Relaxed structures from a DFT study of these cases:
- a 2-atom Sn cluster on monolayer WSe2
- a single Sn adatom on monolayer WSe2
- a 3-atom Sn cluster on monolayer WSe2
- a 4-atom Sn cluster on monolayer WSe2
- a 5-atom Sn cluster on monolayer WSe2
- a 6-atom Sn cluster on monolayer WSe2

They can include metastable forms and reference structures, such as a clean host or a free molecule. Learned potentials proposed many of the starting structures, and made any amorphous part.

A slab (Se32SnW16, net moment 2 μB), relaxed in r2SCAN+rVV10:
49
Lattice="13.1976 0 0 6.5988 11.4295 0 0 0 21.8" pbc="T T F"
Se 4.948 0.945 1.99
Se 8.249 0.946 1.991
Se 1.651 0.953 2.002
Se 11.546 0.953 2.003
Se 3.293 3.814 1.991
Se 6.601 3.81 2.015
Se 9.905 3.813 1.993
Se 13.198 3.811 2.002
Se 4.944 6.671 1.996
Se 8.255 6.671 1.995
Se 11.549 6.667 2.007
Se 14.849 6.667 2.008
Se 6.598 9.522 2.004
Se 9.899 9.524 2.002
Se 13.199 9.525 2.007
Se 16.499 9.525 2.005
W -0.001 -0.001 3.664
W 3.302 -0.001 3.664
W 6.597 0.009 3.665
W 9.892 0 3.665
W 4.922 2.839 3.653
W 8.274 2.839 3.656
W 1.65 2.86 3.663
W 11.546 2.86 3.665
W 3.305 5.71 3.668
W 6.597 5.745 3.658
W 9.893 5.711 3.667
W 13.197 5.712 3.67
W 4.946 8.568 3.668
W 8.25 8.569 3.666
W 11.545 8.573 3.668
W 14.85 8.573 3.67
Se 1.65 0.953 5.327
Se 4.948 0.956 5.334
Se 8.247 0.955 5.337
Se 11.548 0.952 5.327
Se 3.302 3.805 5.334
Se 6.597 3.806 5.286
Se 9.899 3.807 5.334
Se 13.199 3.807 5.33
Se 4.951 6.667 5.338
Se 8.248 6.669 5.335
Se 11.546 6.667 5.331
Se 14.851 6.667 5.332
Se 6.6 9.526 5.328
Se 9.897 9.527 5.33
Se 13.198 9.53 5.33
Se 16.499 9.527 5.332
Sn 6.508 3.627 7.979

A slab (Se32SnW16, net moment 2 μB), relaxed in r2SCAN+rVV10:
49
Lattice="13.1976 0 0 6.5988 11.4295 0 0 0 21.8" pbc="T T F"
Se 1.65 0.945 1.994
Se 11.547 0.945 1.994
Se 4.949 0.954 2.002
Se 8.249 0.953 2.002
Se 3.307 3.811 1.993
Se 6.599 3.81 2.003
Se 9.891 3.812 1.993
Se 13.198 3.809 2.016
Se 4.949 6.667 2.007
Se 8.249 6.667 2.007
Se 11.542 6.672 1.989
Se 14.854 6.672 1.989
Se 6.599 9.526 2.006
Se 9.897 9.525 2.001
Se 13.198 9.525 2
Se 16.499 9.525 2.001
W 3.296 -0.001 3.666
W 6.599 0 3.665
W 9.901 -0.001 3.666
W 13.197 0.006 3.668
W 1.678 2.843 3.658
W 11.52 2.843 3.658
W 4.948 2.86 3.667
W 8.249 2.86 3.667
W 6.599 5.712 3.669
W 9.905 5.711 3.666
W 13.197 5.747 3.651
W 16.489 5.711 3.666
W 8.251 8.573 3.669
W 11.546 8.569 3.663
W 14.849 8.569 3.663
W 18.144 8.573 3.668
Se 1.653 0.953 5.336
Se 4.949 0.952 5.33
Se 8.248 0.952 5.33
Se 11.545 0.953 5.336
Se 3.3 3.81 5.337
Se 6.599 3.808 5.334
Se 9.898 3.809 5.338
Se 13.198 3.813 5.286
Se 4.945 6.665 5.331
Se 8.252 6.665 5.331
Se 11.552 6.668 5.335
Se 14.844 6.668 5.335
Se 6.599 9.526 5.331
Se 9.901 9.524 5.332
Se 13.198 9.523 5.327
Se 16.494 9.524 5.331
Sn 13.207 4.021 7.973

A slab (Se32SnW16, net moment 2 μB), relaxed in r2SCAN+rVV10:
49
Lattice="13.1976 0 0 6.5988 11.4295 0 0 0 21.8" pbc="T T F"
Se 1.649 0.952 2.005
Se 4.95 0.951 2.006
Se 8.243 0.958 1.993
Se 11.552 0.959 1.993
Se 3.299 3.811 2.005
Se 6.597 3.808 2
Se 9.899 3.81 2.001
Se 13.197 3.81 2
Se 4.951 6.66 1.992
Se 8.251 6.667 2
Se 11.548 6.667 2.001
Se 14.845 6.657 1.991
Se 6.605 9.525 1.993
Se 9.899 9.525 2
Se 13.188 9.529 1.992
Se 16.499 9.526 2.018
W 9.898 0.032 3.658
W 4.951 2.858 3.668
W 8.247 2.857 3.665
W 11.55 2.857 3.667
W 14.845 2.859 3.667
W 6.598 5.713 3.663
W 9.899 5.715 3.667
W 13.2 5.714 3.666
W 16.497 5.722 3.666
W 4.976 8.556 3.659
W 8.249 8.574 3.664
W 11.548 8.574 3.666
W 14.82 8.556 3.654
W 9.898 11.427 3.668
W 13.204 11.426 3.668
W 19.79 11.425 3.666
Se 1.646 0.951 5.33
Se 4.95 0.951 5.332
Se 8.249 0.957 5.337
Se 11.548 0.955 5.337
Se 3.298 3.813 5.331
Se 6.599 3.811 5.332
Se 9.898 3.81 5.332
Se 13.198 3.81 5.333
Se 4.954 6.664 5.336
Se 8.247 6.667 5.33
Se 11.548 6.668 5.331
Se 14.845 6.668 5.335
Se 6.602 9.522 5.336
Se 9.898 9.523 5.333
Se 13.197 9.521 5.336
Se 16.495 9.523 5.286
Sn 16.495 9.526 7.98

A slab (Se32SnW16, net moment 2 μB), relaxed in PBEsol:
49
Lattice="13.0828 0 0 6.5414 11.33 0 0 0 21.6103" pbc="T T F"
Se 1.634 0.943 1.965
Se 4.907 0.943 1.966
Se 8.171 0.95 1.953
Se 11.452 0.951 1.953
Se 3.271 3.778 1.965
Se 6.54 3.774 1.96
Se 9.813 3.777 1.961
Se 13.082 3.777 1.961
Se 4.908 6.602 1.952
Se 8.179 6.609 1.96
Se 11.447 6.609 1.961
Se 14.716 6.599 1.952
Se 6.548 9.442 1.953
Se 9.813 9.442 1.96
Se 13.073 9.446 1.952
Se 16.356 9.443 1.978
W 9.812 0.032 3.626
W 4.908 2.833 3.636
W 8.175 2.832 3.633
W 11.449 2.832 3.635
W 14.716 2.834 3.635
W 6.541 5.664 3.631
W 9.813 5.665 3.635
W 13.085 5.664 3.634
W 16.354 5.672 3.634
W 4.933 8.481 3.627
W 8.177 8.499 3.632
W 11.448 8.5 3.634
W 14.691 8.482 3.622
W 9.812 11.328 3.636
W 13.089 11.327 3.636
W 19.617 11.326 3.634
Se 1.632 0.943 5.306
Se 4.907 0.943 5.307
Se 8.178 0.949 5.313
Se 11.447 0.946 5.313
Se 3.27 3.779 5.307
Se 6.542 3.778 5.308
Se 9.812 3.776 5.307
Se 13.083 3.777 5.309
Se 4.911 6.606 5.312
Se 8.176 6.609 5.306
Se 11.448 6.609 5.307
Se 14.716 6.61 5.311
Se 6.545 9.439 5.312
Se 9.812 9.44 5.309
Se 13.083 9.438 5.312
Se 16.351 9.441 5.263
Sn 16.351 9.443 7.933

A slab (Se32SnW16, net moment 2 μB), relaxed in rev-vdW-DF2:
49
Lattice="13.2181 0 0 6.609 11.4472 0 0 0 21.8338" pbc="T T F"
Se 1.652 0.954 1.998
Se 4.956 0.954 1.997
Se 8.253 0.961 1.977
Se 11.576 0.958 1.978
Se 3.304 3.816 1.998
Se 6.61 3.818 1.994
Se 9.912 3.812 1.992
Se 13.22 3.815 1.993
Se 4.959 6.665 1.978
Se 8.256 6.679 1.994
Se 11.568 6.679 1.992
Se 14.87 6.671 1.98
Se 6.62 9.546 1.978
Se 9.912 9.54 1.993
Se 13.212 9.54 1.979
Se 16.518 9.537 2.001
W 9.914 0.033 3.654
W 4.959 2.863 3.676
W 8.259 2.857 3.673
W 11.568 2.858 3.67
W 14.869 2.863 3.678
W 6.604 5.724 3.676
W 9.913 5.723 3.668
W 13.222 5.723 3.671
W 16.522 5.732 3.673
W 4.986 8.569 3.652
W 8.259 8.589 3.673
W 11.568 8.589 3.671
W 14.842 8.569 3.662
W 9.914 11.445 3.677
W 13.226 11.442 3.67
W 19.82 11.443 3.674
Se 11.565 6.677 5.35
Se 16.527 9.541 5.302
Se 8.266 0.949 5.358
Se 1.649 0.951 5.355
Se 4.963 0.951 5.354
Se 11.559 0.952 5.358
Se 3.306 3.821 5.355
Se 6.612 3.816 5.356
Se 9.915 3.817 5.35
Se 13.214 3.817 5.354
Se 4.955 6.687 5.359
Se 8.264 6.677 5.352
Se 14.869 6.679 5.361
Se 6.602 9.535 5.359
Se 9.914 9.537 5.355
Se 13.219 9.538 5.36
Sn 16.519 9.54 8.013

A slab (Se32Sn2W16), relaxed in r2SCAN+rVV10:
50
Lattice="13.1976 0 0 6.5988 11.4295 0 0 0 21.8" pbc="T T F"
Se 1.644 0.958 1.994
Se 4.956 0.958 1.994
Se 8.248 0.951 2.004
Se 11.55 0.951 2.006
Se 3.3 3.808 2.006
Se 6.597 3.814 2.005
Se 9.899 3.805 1.994
Se 13.201 3.813 2.006
Se 4.951 6.663 2.009
Se 8.24 6.658 1.991
Se 11.557 6.658 1.99
Se 14.845 6.664 2.01
Se 6.587 9.528 1.991
Se 9.898 9.534 2.01
Se 13.211 9.529 1.988
Se 16.498 9.52 2.005
W 9.897 5.715 3.646
W 8.225 8.563 3.647
W 11.57 8.565 3.644
W 3.298 0.033 3.662
W 1.648 2.852 3.669
W 4.949 2.854 3.667
W 8.247 2.858 3.664
W 11.549 2.859 3.665
W 3.299 5.711 3.671
W 6.599 5.711 3.676
W 13.195 5.711 3.676
W 4.951 8.572 3.669
W 14.843 8.572 3.668
W 6.605 11.424 3.667
W 13.191 11.424 3.666
W 16.496 11.426 3.666
Se 1.649 0.951 5.338
Se 4.951 0.954 5.338
Se 8.248 0.952 5.329
Se 11.549 0.952 5.329
Se 3.3 3.806 5.336
Se 6.601 3.802 5.335
Se 9.899 3.814 5.322
Se 13.196 3.804 5.337
Se 4.946 6.667 5.336
Se 8.265 6.682 5.325
Se 11.53 6.686 5.325
Se 14.85 6.667 5.336
Se 6.603 9.522 5.336
Se 9.9 9.527 5.29
Se 13.194 9.523 5.334
Se 16.497 9.525 5.332
Sn 9.909 6.905 7.915
Sn 9.941 9.706 7.962

A slab (Se32Sn2W16), relaxed in r2SCAN+rVV10:
50
Lattice="13.1976 0 0 6.5988 11.4295 0 0 0 21.8" pbc="T T F"
Se 1.651 0.948 2.003
Se 11.546 0.948 2.003
Se 4.948 0.957 2.003
Se 8.249 0.957 2.003
Se 3.302 3.811 2
Se 6.599 3.815 2.01
Se 9.896 3.811 2.001
Se 13.198 3.783 1.967
Se 4.955 6.669 2.005
Se 8.243 6.668 2.005
Se 11.537 6.673 2.003
Se 14.857 6.673 2.003
Se 6.599 9.521 2.012
Se 9.894 9.526 2
Se 13.198 9.541 1.972
Se 16.502 9.526 2
W 13.198 5.672 3.628
W 0 0.001 3.669
W 9.897 -0.001 3.668
W 4.947 2.86 3.67
W 8.251 2.86 3.67
W 11.556 2.86 3.661
W 14.84 2.86 3.661
W 3.318 5.71 3.669
W 6.599 5.72 3.678
W 9.88 5.71 3.67
W 4.945 8.567 3.674
W 8.253 8.567 3.674
W 11.571 8.604 3.652
W 14.825 8.603 3.653
W 9.9 11.428 3.667
W 13.198 11.425 3.663
Se 1.651 0.955 5.331
Se 4.95 0.952 5.332
Se 8.247 0.952 5.332
Se 11.547 0.955 5.331
Se 3.295 3.808 5.336
Se 6.599 3.809 5.338
Se 9.903 3.808 5.336
Se 13.198 3.808 5.329
Se 4.947 6.668 5.347
Se 8.25 6.668 5.347
Se 11.58 6.657 5.291
Se 14.816 6.656 5.291
Se 6.599 9.526 5.337
Se 9.911 9.523 5.332
Se 13.197 9.529 5.344
Se 16.485 9.522 5.333
Sn 11.803 6.801 8.008
Sn 14.605 6.799 8.006

A slab (Se32Sn2W16), relaxed in r2SCAN+rVV10:
50
Lattice="13.1976 0 0 6.5988 11.4295 0 0 0 21.8" pbc="T T F"
Se 1.653 0.955 2.011
Se 4.944 0.957 2.003
Se 8.246 0.955 2
Se 11.551 0.956 2.002
Se 3.301 3.803 2.004
Se 6.595 3.807 2.009
Se 9.895 3.807 2.003
Se 13.198 3.805 1.999
Se 4.95 6.664 2
Se 8.244 6.666 2.003
Se 11.533 6.659 1.972
Se 14.848 6.657 2.004
Se 6.604 9.526 2.002
Se 9.894 9.527 1.999
Se 13.188 9.53 2.004
Se 16.519 9.537 1.966
W 14.885 8.593 3.631
W 0 0 3.669
W 3.306 -0.001 3.674
W 6.593 0.02 3.669
W 1.653 2.864 3.674
W 4.945 2.855 3.677
W 8.248 2.855 3.671
W 11.548 2.859 3.668
W 3.313 5.7 3.67
W 6.597 5.715 3.671
W 9.902 5.717 3.663
W 13.159 5.719 3.652
W 11.532 8.536 3.652
W 8.25 8.571 3.668
W 18.141 8.578 3.66
W 16.499 11.422 3.66
Se 8.252 0.948 5.336
Se 1.649 0.952 5.337
Se 4.948 0.951 5.347
Se 11.545 0.952 5.331
Se 3.298 3.809 5.347
Se 6.599 3.81 5.339
Se 9.898 3.811 5.333
Se 13.193 3.822 5.333
Se 4.948 6.672 5.336
Se 8.25 6.666 5.333
Se 11.544 6.665 5.345
Se 14.841 6.698 5.292
Se 6.597 9.522 5.331
Se 9.906 9.515 5.334
Se 13.221 9.505 5.292
Se 16.5 9.526 5.329
Sn 14.589 6.816 8.007
Sn 13.194 9.244 8.002

A slab (Se32Sn2W16), relaxed in PBEsol:
50
Lattice="13.0828 0 0 6.5414 11.33 0 0 0 21.6103" pbc="T T F"
Se 13.083 3.749 1.924
Se 13.083 9.459 1.93
Se 1.637 0.94 1.965
Se 4.905 0.948 1.965
Se 8.177 0.948 1.965
Se 11.446 0.94 1.964
Se 3.272 3.777 1.96
Se 6.541 3.782 1.97
Se 9.811 3.777 1.96
Se 4.914 6.612 1.964
Se 8.17 6.611 1.964
Se 11.437 6.615 1.962
Se 14.729 6.615 1.962
Se 6.541 9.439 1.973
Se 9.806 9.444 1.96
Se 16.36 9.443 1.96
W 0 0.001 3.639
W 4.904 2.835 3.638
W 8.179 2.835 3.638
W 11.456 2.836 3.629
W 14.709 2.837 3.629
W 13.083 5.621 3.595
W 3.291 5.66 3.636
W 6.541 5.67 3.646
W 9.793 5.66 3.636
W 4.902 8.492 3.644
W 8.181 8.492 3.644
W 11.471 8.53 3.619
W 14.695 8.53 3.619
W 9.814 11.328 3.637
W 13.083 11.323 3.632
W 16.351 11.328 3.637
Se 1.637 0.948 5.307
Se 4.909 0.944 5.308
Se 8.174 0.944 5.308
Se 11.445 0.948 5.307
Se 3.265 3.776 5.312
Se 6.541 3.775 5.314
Se 9.817 3.776 5.312
Se 13.083 3.779 5.31
Se 4.904 6.61 5.323
Se 8.179 6.61 5.324
Se 11.479 6.598 5.262
Se 14.687 6.598 5.261
Se 6.541 9.444 5.314
Se 9.826 9.438 5.311
Se 13.083 9.441 5.326
Se 16.34 9.438 5.31
Sn 11.684 6.832 7.949
Sn 14.487 6.825 7.949

A slab (Se32Sn2W16), relaxed in rev-vdW-DF2:
50
Lattice="13.2181 0 0 6.609 11.4472 0 0 0 21.8338" pbc="T T F"
Se 1.654 0.95 1.994
Se 4.956 0.958 1.994
Se 8.262 0.958 1.994
Se 11.564 0.95 1.994
Se 3.305 3.816 1.99
Se 6.609 3.821 1.999
Se 9.913 3.816 1.99
Se 13.218 3.788 1.955
Se 4.963 6.679 1.993
Se 8.255 6.679 1.993
Se 11.556 6.683 1.993
Se 14.88 6.683 1.993
Se 6.609 9.536 2.002
Se 9.908 9.541 1.989
Se 16.528 9.541 1.989
Se 13.218 9.557 1.96
W 13.218 5.678 3.634
W 0 0.001 3.676
W 4.955 2.864 3.675
W 8.263 2.864 3.675
W 11.574 2.865 3.668
W 14.862 2.865 3.668
W 3.325 5.718 3.674
W 6.609 5.729 3.682
W 9.893 5.718 3.674
W 4.953 8.58 3.68
W 8.265 8.58 3.68
W 11.59 8.619 3.657
W 14.847 8.619 3.657
W 9.915 11.446 3.674
W 13.218 11.441 3.67
W 16.521 11.446 3.674
Se 11.597 6.667 5.309
Se 14.84 6.667 5.309
Se 1.654 0.957 5.354
Se 4.959 0.954 5.354
Se 8.259 0.954 5.354
Se 11.564 0.957 5.354
Se 3.3 3.814 5.358
Se 6.609 3.815 5.36
Se 9.918 3.814 5.358
Se 13.218 3.816 5.355
Se 4.956 6.678 5.369
Se 8.262 6.678 5.368
Se 6.609 9.54 5.359
Se 9.926 9.537 5.355
Se 13.218 9.541 5.37
Se 16.51 9.537 5.355
Sn 11.802 6.863 8.056
Sn 14.644 6.856 8.056

A slab (Se32Sn3W16), relaxed in r2SCAN+rVV10:
51
Lattice="13.1976 0 0 6.5988 11.4295 0 0 0 21.8" pbc="T T F"
Se 1.649 0.952 2.019
Se 4.939 0.959 2.002
Se 8.248 0.965 1.987
Se 11.555 0.959 2.003
Se 3.3 3.798 2.002
Se 6.598 3.809 2.01
Se 9.9 3.811 2.012
Se 13.196 3.799 2.002
Se 14.848 6.64 1.986
Se 4.96 6.66 1.987
Se 8.25 6.669 2.012
Se 11.538 6.662 1.988
Se 6.608 9.528 2.003
Se 9.888 9.529 2.002
Se 13.174 9.539 1.985
Se 16.52 9.538 1.986
W 14.847 8.572 3.603
W 6.602 0.021 3.659
W 9.894 0.021 3.66
W 4.947 2.856 3.675
W 8.249 2.852 3.672
W 11.551 2.856 3.676
W 14.848 2.865 3.677
W 3.32 5.706 3.659
W 6.594 5.718 3.672
W 9.905 5.719 3.674
W 13.178 5.707 3.659
W 4.965 8.558 3.659
W 8.249 8.576 3.676
W 11.532 8.559 3.659
W 9.905 11.426 3.676
W 19.789 11.425 3.677
Se 8.247 0.948 5.343
Se 1.649 0.952 5.339
Se 4.955 0.952 5.343
Se 11.54 0.951 5.343
Se 3.302 3.815 5.343
Se 6.599 3.81 5.339
Se 9.898 3.81 5.34
Se 13.196 3.816 5.343
Se 4.944 6.668 5.343
Se 8.248 6.667 5.339
Se 11.555 6.671 5.343
Se 14.849 6.693 5.282
Se 6.594 9.519 5.343
Se 9.903 9.52 5.343
Se 13.22 9.513 5.282
Se 16.474 9.511 5.282
Sn 14.845 6.833 8.009
Sn 13.34 9.437 8.01
Sn 16.351 9.439 8.011

A slab (Se32Sn3W16), relaxed in r2SCAN+rVV10:
51
Lattice="13.1976 0 0 6.5988 11.4295 0 0 0 21.8" pbc="T T F"
Se 4.951 0.948 1.99
Se 11.546 0.947 1.99
Se 1.65 0.95 1.988
Se 8.248 0.963 2.007
Se 3.299 3.814 1.989
Se 6.601 3.816 2
Se 9.895 3.816 2
Se 13.198 3.814 1.989
Se 4.953 6.667 2.003
Se 8.248 6.662 2.033
Se 11.544 6.667 2.003
Se 14.847 6.67 1.998
Se 6.601 9.517 1.996
Se 9.896 9.517 1.995
Se 13.197 9.525 2.001
Se 16.497 9.525 2.002
W 4.944 2.853 3.65
W 11.553 2.853 3.65
W 6.596 0.003 3.664
W 9.9 0.003 3.664
W 1.65 2.858 3.653
W 8.248 2.87 3.676
W 6.586 5.706 3.682
W 9.911 5.706 3.682
W 13.199 5.715 3.663
W 16.496 5.715 3.663
W 4.951 8.571 3.665
W 8.248 8.583 3.672
W 11.546 8.571 3.665
W 14.847 8.572 3.665
W 6.601 11.428 3.654
W 9.896 11.428 3.653
Se 1.65 0.954 5.319
Se 4.942 0.952 5.322
Se 8.248 0.956 5.334
Se 11.554 0.952 5.322
Se 3.296 3.806 5.321
Se 6.579 3.804 5.33
Se 9.918 3.804 5.331
Se 13.2 3.806 5.321
Se 4.937 6.669 5.339
Se 11.56 6.669 5.339
Se 14.847 6.666 5.329
Se 6.598 9.53 5.327
Se 9.899 9.53 5.327
Se 13.197 9.527 5.33
Se 16.497 9.527 5.33
Se 8.249 6.659 5.375
Sn 8.246 4.838 8.126
Sn 8.251 8.052 8.107
Sn 8.25 6.45 10.304

A slab (Se32Sn3W16), relaxed in r2SCAN+rVV10:
51
Lattice="13.1976 0 0 6.5988 11.4295 0 0 0 21.8" pbc="T T F"
Se 1.647 0.951 1.99
Se 4.954 0.954 1.992
Se 8.247 0.951 2.003
Se 11.545 0.951 1.997
Se 3.302 3.812 1.991
Se 6.603 3.815 1.998
Se 9.896 3.809 2
Se 13.195 3.808 1.991
Se 4.956 6.668 1.998
Se 8.251 6.669 2.025
Se 11.545 6.667 1.997
Se 14.852 6.67 1.993
Se 6.597 9.523 2
Se 9.897 9.523 1.996
Se 13.189 9.519 2.008
Se 16.496 9.523 2.003
W 3.301 0.006 3.652
W 6.595 0 3.666
W 9.898 0 3.666
W 13.196 0.001 3.662
W 1.65 2.857 3.655
W 4.95 2.86 3.657
W 8.249 2.859 3.666
W 11.548 2.856 3.662
W 3.303 5.714 3.658
W 6.592 5.711 3.674
W 9.913 5.706 3.673
W 13.204 5.713 3.653
W 4.951 8.571 3.666
W 8.249 8.59 3.672
W 11.536 8.566 3.675
W 14.845 8.568 3.667
Se 1.65 0.956 5.322
Se 4.946 0.958 5.326
Se 8.246 0.951 5.331
Se 11.549 0.953 5.329
Se 3.298 3.809 5.322
Se 6.596 3.808 5.331
Se 9.903 3.801 5.336
Se 13.201 3.808 5.322
Se 4.947 6.666 5.332
Se 11.556 6.652 5.33
Se 14.85 6.662 5.326
Se 6.594 9.533 5.336
Se 9.889 9.54 5.329
Se 13.192 9.521 5.336
Se 16.495 9.523 5.331
Se 8.26 6.675 5.358
Sn 7.207 6.008 8.08
Sn 10.014 7.654 8.19
Sn 8.591 6.738 10.304

A slab (Se32Sn3W16), relaxed in PBEsol:
51
Lattice="13.0828 0 0 6.5414 11.33 0 0 0 21.6103" pbc="T T F"
Se 8.177 0.959 1.946
Se 4.919 6.602 1.946
Se 11.435 6.602 1.946
Se 14.718 6.579 1.942
Se 13.056 9.457 1.942
Se 16.38 9.457 1.942
Se 1.636 0.944 1.981
Se 4.896 0.952 1.963
Se 11.458 0.952 1.962
Se 3.273 3.764 1.962
Se 6.541 3.777 1.978
Se 9.812 3.776 1.977
Se 13.081 3.764 1.962
Se 8.177 6.609 1.977
Se 6.554 9.447 1.962
Se 9.8 9.446 1.962
W 6.546 0.02 3.624
W 9.808 0.02 3.624
W 4.902 2.83 3.646
W 8.177 2.823 3.645
W 11.451 2.83 3.646
W 14.718 2.841 3.645
W 3.291 5.659 3.624
W 6.533 5.67 3.645
W 9.82 5.669 3.645
W 13.063 5.658 3.624
W 4.922 8.484 3.624
W 8.177 8.501 3.646
W 11.432 8.483 3.624
W 14.718 8.498 3.564
W 9.82 11.326 3.645
W 19.617 11.326 3.645
Se 1.635 0.944 5.314
Se 4.916 0.94 5.319
Se 8.177 0.929 5.322
Se 11.438 0.94 5.319
Se 3.272 3.787 5.319
Se 6.541 3.776 5.317
Se 9.812 3.776 5.317
Se 13.082 3.787 5.319
Se 4.893 6.617 5.322
Se 8.177 6.61 5.317
Se 11.46 6.616 5.321
Se 14.718 6.639 5.253
Se 6.533 9.436 5.319
Se 9.821 9.436 5.319
Se 13.108 9.427 5.253
Se 16.328 9.427 5.253
Sn 14.717 6.766 7.959
Sn 13.218 9.361 7.96
Sn 16.216 9.362 7.961

A slab (Se32Sn3W16), relaxed in rev-vdW-DF2:
51
Lattice="13.2181 0 0 6.609 11.4472 0 0 0 21.8338" pbc="T T F"
Se 1.653 0.954 2.01
Se 4.948 0.961 1.991
Se 8.262 0.966 1.974
Se 11.574 0.961 1.991
Se 3.306 3.805 1.991
Se 6.608 3.815 2.004
Se 9.914 3.816 2.004
Se 13.217 3.805 1.991
Se 4.967 6.672 1.974
Se 8.262 6.678 2.004
Se 11.555 6.671 1.975
Se 14.87 6.653 1.976
Se 6.619 9.543 1.991
Se 9.903 9.543 1.991
Se 13.196 9.552 1.976
Se 16.545 9.552 1.976
W 14.871 8.585 3.612
W 6.614 0.022 3.662
W 9.909 0.022 3.663
W 4.953 2.86 3.682
W 8.261 2.853 3.679
W 11.569 2.86 3.682
W 14.87 2.871 3.682
W 3.326 5.716 3.663
W 6.601 5.728 3.679
W 9.921 5.728 3.68
W 13.197 5.716 3.663
W 4.974 8.57 3.663
W 8.261 8.589 3.682
W 11.549 8.57 3.663
W 9.922 11.442 3.682
W 19.819 11.442 3.682
Se 14.87 6.701 5.303
Se 13.239 9.527 5.303
Se 16.502 9.527 5.303
Se 8.261 0.944 5.367
Se 1.652 0.954 5.358
Se 4.965 0.951 5.365
Se 11.558 0.952 5.365
Se 3.307 3.824 5.365
Se 6.609 3.816 5.361
Se 9.913 3.815 5.361
Se 13.216 3.824 5.365
Se 4.948 6.682 5.367
Se 8.261 6.678 5.361
Se 11.575 6.683 5.367
Se 6.603 9.534 5.365
Se 9.92 9.534 5.365
Sn 14.87 6.824 8.064
Sn 13.345 9.465 8.064
Sn 16.395 9.465 8.065

A slab (Se32Sn3W16), relaxed in PBEsol:
51
Lattice="13.0828 0 0 6.5414 11.33 0 0 0 21.6103" pbc="T T F"
Se 1.633 0.942 1.947
Se 3.275 3.779 1.948
Se 13.08 3.776 1.947
Se 4.911 0.947 1.951
Se 8.175 0.944 1.962
Se 11.444 0.943 1.956
Se 6.546 3.781 1.954
Se 9.809 3.78 1.961
Se 4.912 6.611 1.954
Se 8.182 6.612 1.994
Se 11.441 6.61 1.962
Se 14.723 6.612 1.952
Se 6.542 9.438 1.961
Se 9.81 9.436 1.961
Se 13.071 9.434 1.97
Se 16.352 9.44 1.962
W 3.271 0.006 3.618
W 6.537 0.001 3.633
W 9.812 0 3.632
W 13.082 0.001 3.628
W 1.635 2.832 3.619
W 4.907 2.836 3.623
W 8.177 2.835 3.633
W 11.448 2.831 3.628
W 3.275 5.664 3.624
W 6.53 5.659 3.637
W 9.829 5.656 3.649
W 13.089 5.662 3.619
W 4.909 8.495 3.633
W 8.178 8.517 3.648
W 11.433 8.489 3.649
W 14.716 8.493 3.633
Se 1.636 0.95 5.295
Se 8.175 0.943 5.305
Se 11.449 0.945 5.302
Se 4.902 0.951 5.299
Se 3.267 3.774 5.296
Se 6.539 3.777 5.306
Se 9.819 3.764 5.315
Se 13.088 3.774 5.295
Se 4.907 6.607 5.308
Se 8.186 6.615 5.348
Se 11.459 6.593 5.315
Se 14.722 6.602 5.299
Se 13.079 9.44 5.312
Se 16.352 9.44 5.305
Se 6.533 9.454 5.313
Se 9.803 9.46 5.314
Sn 6.988 5.87 7.955
Sn 9.735 7.491 7.962
Sn 8.381 6.657 10.168

A slab (Se32Sn3W16), relaxed in rev-vdW-DF2:
51
Lattice="13.2181 0 0 6.609 11.4472 0 0 0 21.8338" pbc="T T F"
Se 1.65 0.953 1.98
Se 4.961 0.956 1.983
Se 8.26 0.953 1.992
Se 11.563 0.952 1.987
Se 3.308 3.818 1.98
Se 6.613 3.82 1.986
Se 9.912 3.816 1.989
Se 13.216 3.814 1.98
Se 4.962 6.679 1.986
Se 8.265 6.68 2.015
Se 11.563 6.677 1.988
Se 14.875 6.68 1.983
Se 6.608 9.537 1.989
Se 9.911 9.537 1.987
Se 13.21 9.534 1.998
Se 16.521 9.538 1.993
W 3.305 0.006 3.658
W 6.605 0 3.672
W 9.913 0 3.672
W 13.217 0.001 3.667
W 1.652 2.862 3.66
W 4.958 2.865 3.662
W 8.262 2.864 3.671
W 11.566 2.86 3.668
W 3.308 5.723 3.663
W 6.601 5.719 3.676
W 9.928 5.715 3.68
W 13.224 5.721 3.659
W 4.959 8.584 3.671
W 8.262 8.603 3.679
W 11.553 8.578 3.68
W 14.869 8.582 3.672
Se 1.653 0.958 5.344
Se 4.954 0.959 5.347
Se 3.303 3.814 5.345
Se 13.222 3.814 5.344
Se 14.874 6.672 5.348
Se 8.259 0.953 5.353
Se 11.567 0.955 5.351
Se 6.607 3.815 5.352
Se 9.918 3.806 5.359
Se 4.956 6.676 5.353
Se 8.271 6.683 5.381
Se 11.574 6.663 5.353
Se 6.603 9.549 5.358
Se 13.213 9.536 5.358
Se 16.521 9.537 5.353
Se 9.906 9.555 5.353
Sn 7.143 5.995 8.123
Sn 9.99 7.656 8.188
Sn 8.572 6.747 10.349

A slab (Se32Sn4W16), relaxed in r2SCAN+rVV10:
52
Lattice="13.1976 0 0 6.5988 11.4295 0 0 0 21.8" pbc="T T F"
Se 1.65 0.95 1.994
Se 4.951 0.951 1.988
Se 8.252 0.951 1.995
Se 11.549 0.964 2.014
Se 3.299 3.812 1.991
Se 6.601 3.811 1.992
Se 9.907 3.806 2.017
Se 13.189 3.806 2.015
Se 4.949 6.67 2.003
Se 8.252 6.666 2.001
Se 11.549 6.665 2.004
Se 14.844 6.667 2.002
Se 6.597 9.527 2.001
Se 9.896 9.521 1.992
Se 13.199 9.523 1.993
Se 16.498 9.529 2.003
W 0.005 -0.001 3.666
W 9.893 0.001 3.667
W 1.66 2.849 3.657
W 4.948 2.856 3.652
W 8.237 2.85 3.659
W 11.548 2.853 3.697
W 6.599 5.713 3.663
W 9.896 5.722 3.671
W 13.197 5.72 3.671
W 16.494 5.713 3.663
W 8.248 8.573 3.662
W 11.547 8.576 3.657
W 14.845 8.573 3.664
W 18.145 8.575 3.667
W 9.902 11.427 3.653
W 13.195 11.428 3.655
Se 1.663 0.946 5.329
Se 8.238 0.949 5.332
Se 11.55 0.934 5.341
Se 4.95 0.951 5.32
Se 3.307 3.806 5.324
Se 6.591 3.807 5.325
Se 9.871 3.814 5.33
Se 13.227 3.813 5.328
Se 4.949 6.667 5.327
Se 8.242 6.674 5.335
Se 11.548 6.682 5.335
Se 14.852 6.673 5.334
Se 6.602 9.522 5.332
Se 9.9 9.528 5.325
Se 13.194 9.529 5.325
Se 16.494 9.524 5.333
Sn 9.147 3.203 8.406
Sn 13.917 3.195 8.432
Sn 11.529 1.689 8.708
Sn 11.534 4.671 8.736
